Relaxed structures: P-3m1 PtS2(0001) on I-42m Cu2CdSiTe4(001)

10 cells of PtS2(0001) on 3 of Cu2CdSiTe4(001), with [1-100] along [100]; the film is strained by +3.2% and −0.7% in the plane and −1.8% along its normal. The learned potential PET-MAD placed the film on the substrate, for up to three pairs of terminations. DFT then relaxed up to 6 Å on each side of the interface, with the rest of the substrate held and the rest of the film rigid, and the same atoms of each slab alone.

The interface (12 Cd, 24 Cu, 50 Pt, 100 S, 12 Si and 48 Te atoms), relaxed in r2SCAN+rVV10:
246
Lattice="6.1193 0 0 0 18.3578 0 0 0 60.48" pbc="T T F"
Cu 3.054 0.032 7.046
Cu 3.054 6.152 7.046
Cu 3.054 12.271 7.046
Te 4.938 1.543 7.054
Te 1.202 4.6 7.05
Te 4.938 7.663 7.054
Te 1.202 10.719 7.05
Te 4.938 13.782 7.054
Te 1.202 16.838 7.05
Cd 3.054 3.055 8.591
Cd 3.054 9.174 8.591
Cd 3.054 15.294 8.591
Si 6.117 0.001 8.686
Si 6.117 6.121 8.686
Si 6.117 12.24 8.686
Te 1.423 1.406 10.26
Te 4.691 4.713 10.255
Te 1.423 7.525 10.26
Te 4.691 10.832 10.255
Te 1.423 13.644 10.26
Te 4.691 16.951 10.255
Cu 3.06 0 11.608
Cu 0 3.06 11.608
Cu 3.06 6.119 11.608
Cu 0 9.179 11.608
Cu 3.06 12.239 11.608
Cu 0 15.298 11.608
Te 4.465 1.655 12.964
Te 1.655 4.465 12.964
Te 4.465 7.774 12.964
Te 1.655 10.584 12.964
Te 4.465 13.893 12.964
Te 1.655 16.703 12.964
Cd 0 0 14.555
Si 3.06 3.06 14.555
Cd 0 6.119 14.555
Si 3.06 9.179 14.555
Cd 0 12.239 14.555
Si 3.06 15.298 14.555
Te 1.655 1.655 16.146
Te 4.465 4.465 16.146
Te 1.655 7.774 16.146
Te 4.465 10.584 16.146
Te 1.655 13.893 16.146
Te 4.465 16.703 16.146
Cu 3.06 0 17.502
Cu 0 3.06 17.502
Cu 3.06 6.119 17.502
Cu 0 9.179 17.502
Cu 3.06 12.239 17.502
Cu 0 15.298 17.502
Te 4.714 1.405 18.858
Te 1.405 4.714 18.858
Te 4.714 7.524 18.858
Te 1.405 10.834 18.858
Te 4.714 13.643 18.858
Te 1.405 16.953 18.858
Si 0 0 20.449
Cd 3.06 3.06 20.449
Si 0 6.119 20.449
Cd 3.06 9.179 20.449
Si 0 12.239 20.449
Cd 3.06 15.298 20.449
Te 1.405 1.405 22.04
Te 4.714 4.714 22.04
Te 1.405 7.524 22.04
Te 4.714 10.834 22.04
Te 1.405 13.643 22.04
Te 4.714 16.953 22.04
Cu 3.06 0 23.396
Cu 0 3.06 23.396
Cu 3.06 6.119 23.396
Cu 0 9.179 23.396
Cu 3.06 12.239 23.396
Cu 0 15.298 23.396
Te 4.499 1.636 24.749
Te 4.487 7.753 24.74
Te 1.638 10.602 24.735
Te 4.457 13.894 24.739
Te 1.614 16.726 24.736
Te 1.664 4.46 24.753
Si 3.096 3.059 26.325
Si 3.062 9.18 26.286
Si 3.014 15.291 26.296
Cd 0.007 0.004 26.43
Cd 6.114 6.087 26.384
Cd 6.114 12.252 26.369
Te 1.879 1.538 27.94
Te 1.778 7.695 27.884
Te 4.335 10.677 27.895
Te 1.665 13.897 27.946
Te 4.21 16.838 27.89
Te 4.429 4.466 27.977
Cu 6.109 9.175 28.833
Cu 0.053 15.623 28.823
Cu 6.002 2.716 28.891
S 6.01 1.819 30.965
S 2.988 3.602 31.039
S 6.072 5.443 31.037
S 6.082 12.751 31.042
S 3.049 14.585 31.032
S 0.003 16.363 30.961
S 3.041 18.27 30.978
S 3.032 7.25 31.065
S 6.07 9.089 31.051
S 2.998 10.93 31.07
Pt 3.992 1.759 32.22
Pt 0.938 3.597 32.241
Pt 0.983 14.587 32.244
Pt 4.032 16.432 32.201
Pt 0.97 18.276 32.152
Pt 4.008 5.42 32.265
Pt 0.96 7.253 32.265
Pt 4.005 9.095 32.273
Pt 0.957 10.933 32.278
Pt 4.025 12.76 32.264
S 1.921 1.737 33.401
S 4.994 3.571 33.448
S 5.032 14.606 33.433
S 1.973 16.462 33.385
S 5.038 18.28 33.374
S 1.948 5.403 33.455
S 5.015 7.256 33.46
S 1.949 9.093 33.47
S 5.006 10.928 33.471
S 1.966 12.761 33.462
S 5.964 1.748 36.022
S 2.905 3.583 36.022
S 5.964 5.419 36.022
S 2.905 7.255 36.022
S 5.964 9.091 36.022
S 2.905 10.926 36.022
S 5.964 12.762 36.022
S 2.905 14.598 36.022
S 5.964 16.434 36.022
S 2.905 18.27 36.022
Pt 3.905 1.75 37.223
Pt 0.846 3.585 37.223
Pt 3.905 5.421 37.223
Pt 0.846 7.257 37.223
Pt 3.905 9.093 37.223
Pt 0.846 10.928 37.223
Pt 3.905 12.764 37.223
Pt 0.846 14.6 37.223
Pt 3.905 16.436 37.223
Pt 0.846 18.272 37.223
S 1.847 1.75 38.423
S 4.907 3.585 38.423
S 1.847 5.421 38.423
S 4.907 7.257 38.423
S 1.847 9.093 38.423
S 4.907 10.928 38.423
S 1.847 12.764 38.423
S 4.907 14.6 38.423
S 1.847 16.436 38.423
S 4.907 18.272 38.423
S 5.964 1.748 41.023
S 2.905 3.583 41.023
S 5.964 5.419 41.023
S 2.905 7.255 41.023
S 5.964 9.091 41.023
S 2.905 10.926 41.023
S 5.964 12.762 41.023
S 2.905 14.598 41.023
S 5.964 16.434 41.023
S 2.905 18.27 41.023
Pt 3.905 1.75 42.224
Pt 0.846 3.585 42.224
Pt 3.905 5.421 42.224
Pt 0.846 7.257 42.224
Pt 3.905 9.093 42.224
Pt 0.846 10.928 42.224
Pt 3.905 12.764 42.224
Pt 0.846 14.6 42.224
Pt 3.905 16.436 42.224
Pt 0.846 18.272 42.224
S 1.847 1.75 43.424
S 4.907 3.585 43.424
S 1.847 5.421 43.424
S 4.907 7.257 43.424
S 1.847 9.093 43.424
S 4.907 10.928 43.424
S 1.847 12.764 43.424
S 4.907 14.6 43.424
S 1.847 16.436 43.424
S 4.907 18.272 43.424
S 5.964 1.748 46.024
S 2.905 3.583 46.024
S 5.964 5.419 46.024
S 2.905 7.255 46.024
S 5.964 9.091 46.024
S 2.905 10.926 46.024
S 5.964 12.762 46.024
S 2.905 14.598 46.024
S 5.964 16.434 46.024
S 2.905 18.27 46.024
Pt 3.905 1.75 47.225
Pt 0.846 3.585 47.225
Pt 3.905 5.421 47.225
Pt 0.846 7.257 47.225
Pt 3.905 9.093 47.225
Pt 0.846 10.928 47.225
Pt 3.905 12.764 47.225
Pt 0.846 14.6 47.225
Pt 3.905 16.436 47.225
Pt 0.846 18.272 47.225
S 1.847 1.75 48.425
S 4.907 3.585 48.425
S 1.847 5.421 48.425
S 4.907 7.257 48.425
S 1.847 9.093 48.425
S 4.907 10.928 48.425
S 1.847 12.764 48.425
S 4.907 14.6 48.425
S 1.847 16.436 48.425
S 4.907 18.272 48.425
S 5.865 1.739 51.02
S 2.805 3.574 51.02
S 5.865 5.41 51.02
S 2.805 7.246 51.02
S 5.865 9.082 51.02
S 2.805 10.918 51.02
S 5.865 12.753 51.02
S 2.805 14.589 51.02
S 5.865 16.425 51.02
S 2.805 18.261 51.02
Pt 3.802 1.737 52.209
Pt 0.742 3.573 52.209
Pt 3.802 5.409 52.209
Pt 0.742 7.245 52.209
Pt 3.802 9.08 52.209
Pt 0.742 10.916 52.209
Pt 3.802 12.752 52.209
Pt 0.742 14.588 52.209
Pt 3.802 16.424 52.209
Pt 0.742 18.259 52.209
S 1.741 1.738 53.421
S 4.801 3.574 53.421
S 1.741 5.41 53.421
S 4.801 7.246 53.421
S 1.741 9.082 53.421
S 4.801 10.917 53.421
S 1.741 12.753 53.421
S 4.801 14.589 53.421
S 1.741 16.425 53.421
S 4.801 18.26 53.421

The strained slab of P-3m1 PtS2(0001) alone (50 Pt and 100 S atoms), relaxed in r2SCAN+rVV10:
150
Lattice="6.1193 0 0 0 18.3578 0 0 0 35.84" pbc="T T F"
S 6.072 1.749 6.722
S 3.013 3.586 6.722
S 6.073 5.422 6.722
S 3.012 7.257 6.722
S 6.071 9.094 6.721
S 3.012 10.93 6.723
S 6.072 12.765 6.722
S 3.013 14.602 6.722
S 6.073 16.437 6.722
S 3.013 18.272 6.723
Pt 4.012 1.75 7.932
Pt 0.952 3.584 7.932
Pt 4.011 5.421 7.932
Pt 0.951 7.257 7.933
Pt 4.011 9.093 7.933
Pt 0.951 10.928 7.933
Pt 4.01 12.765 7.932
Pt 0.952 14.6 7.933
Pt 4.012 16.436 7.933
Pt 0.951 18.272 7.933
S 1.948 1.751 9.123
S 5.007 3.586 9.123
S 1.947 5.421 9.122
S 5.006 7.258 9.124
S 1.947 9.094 9.123
S 5.006 10.93 9.123
S 1.946 12.765 9.123
S 5.007 14.601 9.123
S 1.948 16.438 9.125
S 5.007 18.272 9.124
S 5.963 1.755 11.719
S 2.903 3.59 11.719
S 5.963 5.426 11.719
S 2.903 7.262 11.719
S 5.963 9.098 11.719
S 2.903 10.934 11.719
S 5.963 12.769 11.719
S 2.903 14.605 11.719
S 5.963 16.441 11.719
S 2.903 18.277 11.719
Pt 3.904 1.757 12.921
Pt 0.844 3.592 12.921
Pt 3.904 5.428 12.921
Pt 0.844 7.264 12.921
Pt 3.904 9.1 12.921
Pt 0.844 10.935 12.921
Pt 3.904 12.771 12.921
Pt 0.844 14.607 12.921
Pt 3.904 16.443 12.921
Pt 0.844 18.279 12.921
S 1.846 1.757 14.121
S 4.905 3.592 14.121
S 1.846 5.428 14.121
S 4.905 7.264 14.121
S 1.846 9.1 14.121
S 4.905 10.935 14.121
S 1.846 12.771 14.121
S 4.905 14.607 14.121
S 1.846 16.443 14.121
S 4.905 18.279 14.121
S 5.963 1.755 16.721
S 2.903 3.59 16.721
S 5.963 5.426 16.721
S 2.903 7.262 16.721
S 5.963 9.098 16.721
S 2.903 10.934 16.721
S 5.963 12.769 16.721
S 2.903 14.605 16.721
S 5.963 16.441 16.721
S 2.903 18.277 16.721
Pt 3.904 1.757 17.922
Pt 0.844 3.592 17.922
Pt 3.904 5.428 17.922
Pt 0.844 7.264 17.922
Pt 3.904 9.1 17.922
Pt 0.844 10.935 17.922
Pt 3.904 12.771 17.922
Pt 0.844 14.607 17.922
Pt 3.904 16.443 17.922
Pt 0.844 18.279 17.922
S 1.846 1.757 19.122
S 4.905 3.592 19.122
S 1.846 5.428 19.122
S 4.905 7.264 19.122
S 1.846 9.1 19.122
S 4.905 10.935 19.122
S 1.846 12.771 19.122
S 4.905 14.607 19.122
S 1.846 16.443 19.122
S 4.905 18.279 19.122
S 5.963 1.755 21.722
S 2.903 3.59 21.722
S 5.963 5.426 21.722
S 2.903 7.262 21.722
S 5.963 9.098 21.722
S 2.903 10.934 21.722
S 5.963 12.769 21.722
S 2.903 14.605 21.722
S 5.963 16.441 21.722
S 2.903 18.277 21.722
Pt 3.904 1.757 22.923
Pt 0.844 3.592 22.923
Pt 3.904 5.428 22.923
Pt 0.844 7.264 22.923
Pt 3.904 9.1 22.923
Pt 0.844 10.935 22.923
Pt 3.904 12.771 22.923
Pt 0.844 14.607 22.923
Pt 3.904 16.443 22.923
Pt 0.844 18.279 22.923
S 1.846 1.757 24.123
S 4.905 3.592 24.123
S 1.846 5.428 24.123
S 4.905 7.264 24.123
S 1.846 9.1 24.123
S 4.905 10.935 24.123
S 1.846 12.771 24.123
S 4.905 14.607 24.123
S 1.846 16.443 24.123
S 4.905 18.279 24.123
S 5.864 1.746 26.717
S 2.804 3.581 26.717
S 5.864 5.417 26.717
S 2.804 7.253 26.717
S 5.864 9.089 26.717
S 2.804 10.925 26.717
S 5.864 12.76 26.717
S 2.804 14.596 26.717
S 5.864 16.432 26.717
S 2.804 18.268 26.717
Pt 3.8 1.744 27.907
Pt 0.741 3.58 27.907
Pt 3.8 5.416 27.907
Pt 0.741 7.252 27.907
Pt 3.8 9.087 27.907
Pt 0.741 10.923 27.907
Pt 3.8 12.759 27.907
Pt 0.741 14.595 27.907
Pt 3.8 16.43 27.907
Pt 0.741 18.266 27.907
S 1.74 1.745 29.119
S 4.799 3.581 29.119
S 1.74 5.417 29.119
S 4.799 7.253 29.119
S 1.74 9.088 29.119
S 4.799 10.924 29.119
S 1.74 12.76 29.119
S 4.799 14.596 29.119
S 1.74 16.432 29.119
S 4.799 18.267 29.119
